Relaxed structures: Cmcm Sr2Ta2O7(010) on P4mm BaTiO3(100)

2 cells of Sr2Ta2O7(010) on 3 of BaTiO3(100), with [100] along [001]; the film is strained by +4.8% and +2.1% in the plane and −2.2% along its normal. The learned potential PET-MAD placed the film on the substrate, for up to three pairs of terminations. DFT then relaxed up to 6 Å on each side of the interface, with the rest of the substrate held and the rest of the film rigid, and the same atoms of each slab alone.

The interface (15 Ba, 101 O, 16 Sr, 16 Ta and 15 Ti atoms), relaxed in r2SCAN+rVV10:
163
Lattice="0 4.0379 0 -11.9285 0 0 0 0 57.6" pbc="T T F"
Ba -11.919 0.02 6.732
Ba -7.943 0.02 6.732
Ba -3.966 0.02 6.732
O -9.947 1.968 6.687
O -5.971 1.968 6.687
O -1.995 1.968 6.687
O -7.961 1.98 8.598
O -3.985 1.98 8.598
O -0.009 1.98 8.598
Ti -9.925 2.074 8.58
Ti -5.949 2.074 8.58
Ti -1.972 2.074 8.58
O -9.943 3.969 8.59
O -5.966 3.969 8.59
O -1.99 3.969 8.59
Ba -11.925 0.014 10.637
Ba -7.949 0.014 10.637
Ba -3.973 0.014 10.637
O -9.943 1.972 10.627
O -5.966 1.972 10.627
O -1.99 1.972 10.627
O -7.952 1.974 12.598
O -3.976 1.974 12.598
O 0 1.974 12.598
Ti -9.94 2.087 12.598
Ti -5.964 2.087 12.598
Ti -1.988 2.087 12.598
O -9.94 3.953 12.598
O -5.964 3.953 12.598
O -1.988 3.953 12.598
Ba -7.952 0.013 14.586
Ba -3.976 0.013 14.586
Ba 0 0.013 14.586
O -9.94 1.974 14.586
O -5.964 1.974 14.586
O -1.988 1.974 14.586
O -7.952 1.974 16.574
O -3.976 1.974 16.574
O 0 1.974 16.574
Ti -9.94 2.087 16.574
Ti -5.964 2.087 16.574
Ti -1.988 2.087 16.574
O -9.94 3.953 16.574
O -5.964 3.953 16.574
O -1.988 3.953 16.574
Ba -7.952 0.013 18.562
Ba -3.976 0.013 18.562
Ba 0 0.013 18.562
O -9.94 1.974 18.562
O -5.964 1.974 18.562
O -1.988 1.974 18.562
O -7.92 1.974 20.525
O -3.911 1.97 20.546
Ti -6.032 2.093 20.533
Ti -2.023 2.099 20.528
O -5.946 3.949 20.528
O -11.914 1.962 20.562
Ti -10.007 2.097 20.567
O -9.948 3.942 20.551
O -1.966 3.943 20.575
Ba -7.976 0.009 22.526
Ba -4.005 0.008 22.519
O -9.893 1.968 22.522
O -5.958 1.972 22.485
Ba -0.028 0.005 22.646
O -1.961 1.988 22.63
O -3.974 1.963 24.302
Ti -5.964 2.107 24.437
O -7.807 1.936 24.517
O -11.821 1.97 24.456
Ti -10.049 2.077 24.502
Ti -2.185 2.082 24.515
O -9.811 3.937 24.532
O -5.973 3.928 24.513
O -1.986 3.908 24.77
Sr -7.902 4.019 26.242
O -9.495 1.964 26.489
O -5.93 1.948 26.562
O -3.069 1.954 26.698
O -0.317 1.96 27.083
Sr -1.725 3.98 27.365
Ta -4.556 1.949 27.797
Ta -10.673 1.956 27.959
O -4.428 3.972 28.145
O -10.559 3.978 28.242
O -2.898 1.955 29.438
O -8.922 1.957 29.46
O -5.902 1.954 29.503
O -11.841 1.958 29.684
Ta -7.468 1.955 30.661
Sr -4.556 3.973 30.731
Ta -1.519 1.957 30.75
Sr -10.44 3.975 30.793
O -7.432 3.975 30.889
O -1.513 3.975 30.903
O -11.922 1.96 32.189
O -8.937 1.953 32.187
O -5.957 1.96 32.189
O -2.973 1.953 32.187
O -10.43 3.976 33.454
O -4.466 3.976 33.454
Sr -7.445 3.975 33.598
Sr -1.481 3.975 33.598
Ta -10.427 1.955 33.665
Ta -4.463 1.955 33.665
O -5.965 1.937 34.855
O -0.001 1.937 34.855
O -8.923 1.974 34.854
O -2.959 1.974 34.854
O -7.445 3.976 36.159
O -1.481 3.976 36.159
Ta -7.445 1.959 36.449
Ta -1.481 1.959 36.449
O -8.825 1.941 37.701
O -2.861 1.941 37.701
O -6.064 1.973 37.7
O -0.099 1.973 37.7
Sr -10.425 3.976 37.798
Sr -4.461 3.976 37.798
Sr -7.443 1.956 39.863
Sr -1.479 1.956 39.863
O -11.806 3.958 39.962
O -9.045 3.992 39.966
O -5.841 3.958 39.962
O -3.081 3.992 39.966
Ta -10.427 3.973 41.216
Ta -4.462 3.973 41.216
O -10.427 1.956 41.505
O -4.463 1.956 41.505
O -11.905 3.991 42.812
O -8.948 3.958 42.812
O -5.941 3.991 42.812
O -2.984 3.958 42.812
Ta -7.444 3.975 44.001
Ta -1.48 3.975 44.001
Sr -10.427 1.955 44.066
Sr -4.463 1.955 44.066
O -7.445 1.957 44.213
O -1.481 1.957 44.213
O -11.922 3.979 45.48
O -8.937 3.972 45.478
O -5.957 3.979 45.48
O -2.973 3.972 45.478
O -10.43 1.957 46.746
O -4.466 1.957 46.746
Sr -7.43 1.955 46.922
Sr -1.466 1.955 46.922
Ta -10.421 3.971 46.949
Ta -4.457 3.971 46.949
O -11.906 3.973 48.153
O -8.944 3.977 48.156
O -5.941 3.973 48.153
O -2.98 3.977 48.156
O -7.439 1.956 49.489
O -1.475 1.956 49.489
Ta -7.436 3.973 49.851
Ta -1.472 3.973 49.851
Sr -10.416 1.957 50.422
Sr -4.452 1.957 50.422
O -11.915 3.972 50.92
O -8.923 3.972 50.919
O -5.951 3.972 50.92
O -2.959 3.972 50.919

The strained slab of Cmcm Sr2Ta2O7(010) alone (56 O, 16 Sr and 16 Ta atoms), relaxed in r2SCAN+rVV10:
88
Lattice="0 4.0379 0 -11.9285 0 0 0 0 38.4" pbc="T T F"
O -9.432 1.956 7.054
O -3.467 1.957 7.054
O -6.434 1.957 7.27
O -0.47 1.958 7.27
Sr -8.079 3.976 7.629
Sr -2.115 3.977 7.629
Ta -10.859 1.958 8.221
Ta -4.895 1.957 8.221
O -10.644 3.975 8.584
O -4.68 3.975 8.583
O -8.839 1.956 9.831
O -2.875 1.956 9.83
O -11.851 1.954 10.05
O -5.887 1.954 10.05
Ta -7.503 1.957 11.147
Ta -1.539 1.957 11.147
Sr -10.547 3.976 11.165
Sr -4.583 3.976 11.165
O -7.451 3.974 11.328
O -1.487 3.973 11.328
O -11.908 1.958 12.618
O -8.923 1.95 12.616
O -5.944 1.958 12.618
O -2.959 1.95 12.616
O -10.416 3.973 13.883
O -4.452 3.973 13.883
Sr -7.431 3.973 14.027
Sr -1.467 3.973 14.027
Ta -10.413 1.952 14.094
Ta -4.449 1.952 14.094
O -11.915 1.934 15.284
O -5.951 1.934 15.284
O -8.91 1.972 15.283
O -2.945 1.972 15.283
O -7.431 3.973 16.588
O -1.467 3.973 16.588
Ta -7.431 1.956 16.878
Ta -1.467 1.956 16.878
O -8.812 1.938 18.13
O -2.847 1.938 18.13
O -6.05 1.971 18.129
O -0.086 1.971 18.129
Sr -10.411 3.973 18.227
Sr -4.447 3.973 18.227
Sr -7.43 1.953 20.292
Sr -1.465 1.953 20.292
O -11.792 3.955 20.391
O -9.031 3.989 20.395
O -5.827 3.955 20.391
O -3.067 3.989 20.395
Ta -10.413 3.97 21.645
Ta -4.449 3.97 21.645
O -10.413 1.954 21.934
O -4.449 1.954 21.934
O -11.891 3.988 23.241
O -8.934 3.955 23.241
O -5.927 3.988 23.241
O -2.97 3.955 23.241
Ta -7.431 3.973 24.43
Ta -1.466 3.973 24.43
Sr -10.413 1.952 24.494
Sr -4.449 1.952 24.494
O -7.431 1.954 24.642
O -1.467 1.954 24.642
O -11.908 3.977 25.909
O -8.923 3.969 25.907
O -5.944 3.977 25.909
O -2.959 3.969 25.907
O -10.416 1.954 27.175
O -4.452 1.954 27.175
Sr -7.416 1.952 27.351
Sr -1.452 1.952 27.351
Ta -10.407 3.969 27.378
Ta -4.443 3.969 27.378
O -11.892 3.971 28.582
O -8.93 3.974 28.585
O -5.928 3.971 28.582
O -2.966 3.974 28.585
O -7.425 1.953 29.918
O -1.461 1.953 29.918
Ta -7.423 3.97 30.28
Ta -1.458 3.97 30.28
Sr -10.402 1.954 30.851
Sr -4.438 1.954 30.851
O -11.902 3.969 31.349
O -8.909 3.969 31.348
O -5.937 3.969 31.349
O -2.945 3.969 31.348

The interface (15 Ba, 101 O, 16 Sr, 16 Ta and 15 Ti atoms), relaxed in r2SCAN+rVV10:
163
Lattice="0 4.0379 0 -11.9285 0 0 0 0 60.48" pbc="T T F"
O -11.832 1.929 7.891
O -7.856 1.929 7.891
O -3.88 1.929 7.891
O -9.893 3.887 7.913
O -5.917 3.887 7.913
O -1.941 3.887 7.913
Ti -10.016 2.096 8.024
Ti -6.04 2.096 8.024
Ti -2.064 2.096 8.024
Ba -7.971 0.009 9.824
Ba -3.995 0.009 9.824
Ba -0.019 0.009 9.824
O -9.918 1.966 9.904
O -5.942 1.966 9.904
O -1.965 1.966 9.904
O -11.88 1.962 11.891
O -7.904 1.962 11.891
O -3.928 1.962 11.891
Ti -10.009 2.101 11.909
Ti -6.033 2.101 11.909
Ti -2.057 2.101 11.909
O -9.921 3.935 11.894
O -5.945 3.935 11.894
O -1.969 3.935 11.894
Ba -7.952 0.013 13.877
Ba -3.976 0.013 13.877
Ba 0 0.013 13.877
O -9.94 1.974 13.877
O -5.964 1.974 13.877
O -1.988 1.974 13.877
O -7.952 1.974 15.865
O -3.976 1.974 15.865
O 0 1.974 15.865
Ti -9.94 2.087 15.865
Ti -5.964 2.087 15.865
Ti -1.988 2.087 15.865
O -9.94 3.953 15.865
O -5.964 3.953 15.865
O -1.988 3.953 15.865
Ba -7.952 0.013 17.853
Ba -3.976 0.013 17.853
Ba 0 0.013 17.853
O -9.94 1.974 17.853
O -5.964 1.974 17.853
O -1.988 1.974 17.853
O -7.952 1.974 19.841
O -3.976 1.974 19.841
O 0 1.974 19.841
Ti -9.94 2.087 19.841
Ti -5.964 2.087 19.841
Ti -1.988 2.087 19.841
O -9.94 3.953 19.841
O -5.964 3.953 19.841
O -1.988 3.953 19.841
Ba -7.964 0.012 21.82
Ba -3.967 0.012 21.817
Ba 0.001 0.009 21.79
O -9.919 1.971 21.796
O -2.006 1.971 21.792
O -5.965 1.981 21.873
O -11.926 1.978 23.775
Ti -9.976 2.07 23.845
Ti -1.961 2.07 23.839
O -9.955 3.97 23.8
O -1.969 3.97 23.795
O -7.929 1.979 23.874
O -3.99 1.98 23.862
Ti -5.969 2.091 23.861
O -5.964 3.956 23.91
Ba -8.052 0.006 25.721
Ba -3.875 0.005 25.702
Ba -0.004 0.008 25.75
O -10.004 1.979 25.712
O -1.927 1.979 25.704
O -5.953 1.979 25.95
Sr -5.912 2.005 28.303
O -7.48 4.024 28.414
O -4.321 4.025 28.414
O -10.386 4.025 28.465
O -1.403 4.024 28.464
Sr -11.855 2.007 29.161
Ta -8.916 4.024 29.569
Ta -2.88 4.024 29.561
O -8.97 2.006 29.907
O -2.822 2.006 29.903
O -10.398 4.024 31.213
O -7.422 4.026 31.237
O -4.366 4.024 31.237
O -1.392 4.026 31.21
Ta -5.894 4.028 32.386
Sr -8.828 2.006 32.464
Sr -2.962 2.006 32.459
Ta -11.861 4.027 32.45
O -11.861 2.006 32.6
O -5.895 2.005 32.6
O -10.372 4.029 33.895
O -7.387 4.021 33.892
O -4.408 4.029 33.895
O -1.423 4.021 33.892
O -8.88 2.006 35.16
O -2.916 2.006 35.16
Sr -11.86 2.006 35.304
Sr -5.895 2.006 35.304
Ta -8.877 4.023 35.371
Ta -2.913 4.023 35.371
O -7.374 0.004 36.56
O -1.409 0.004 36.56
O -10.379 4.005 36.561
O -4.415 4.005 36.561
O -11.859 2.006 37.865
O -5.895 2.006 37.865
Ta -11.859 4.027 38.155
Ta -5.895 4.027 38.155
O -10.478 0.004 39.405
O -4.514 0.004 39.405
O -7.275 4.009 39.407
O -1.311 4.009 39.407
Sr -8.875 2.006 39.504
Sr -2.911 2.006 39.504
Sr -11.858 4.024 41.568
Sr -5.894 4.024 41.568
O -10.256 1.988 41.668
O -7.495 2.022 41.672
O -4.291 1.988 41.668
O -1.531 2.022 41.672
Ta -8.877 2.003 42.922
Ta -2.913 2.003 42.922
O -8.877 4.024 43.211
O -2.913 4.024 43.211
O -10.355 2.021 44.518
O -7.398 1.988 44.518
O -4.391 2.021 44.518
O -1.434 1.988 44.518
Ta -11.859 2.006 45.707
Ta -5.894 2.006 45.707
Sr -8.877 4.023 45.771
Sr -2.913 4.023 45.771
O -11.86 4.025 45.919
O -5.895 4.025 45.919
O -10.372 2.01 47.186
O -7.387 2.002 47.184
O -4.408 2.01 47.186
O -1.423 2.002 47.184
O -8.88 4.025 48.452
O -2.916 4.025 48.452
Sr -11.844 4.023 48.628
Sr -5.88 4.023 48.628
Ta -8.871 2.001 48.655
Ta -2.907 2.001 48.655
O -10.356 2.004 49.859
O -7.394 2.007 49.862
O -4.392 2.004 49.859
O -1.43 2.007 49.862
O -11.854 4.024 51.195
O -5.889 4.024 51.195
Ta -11.851 2.003 51.556
Ta -5.887 2.003 51.556
Sr -8.866 4.025 52.128
Sr -2.902 4.025 52.128
O -10.366 2.002 52.626
O -7.373 2.002 52.625
O -4.401 2.002 52.626
O -1.409 2.002 52.625
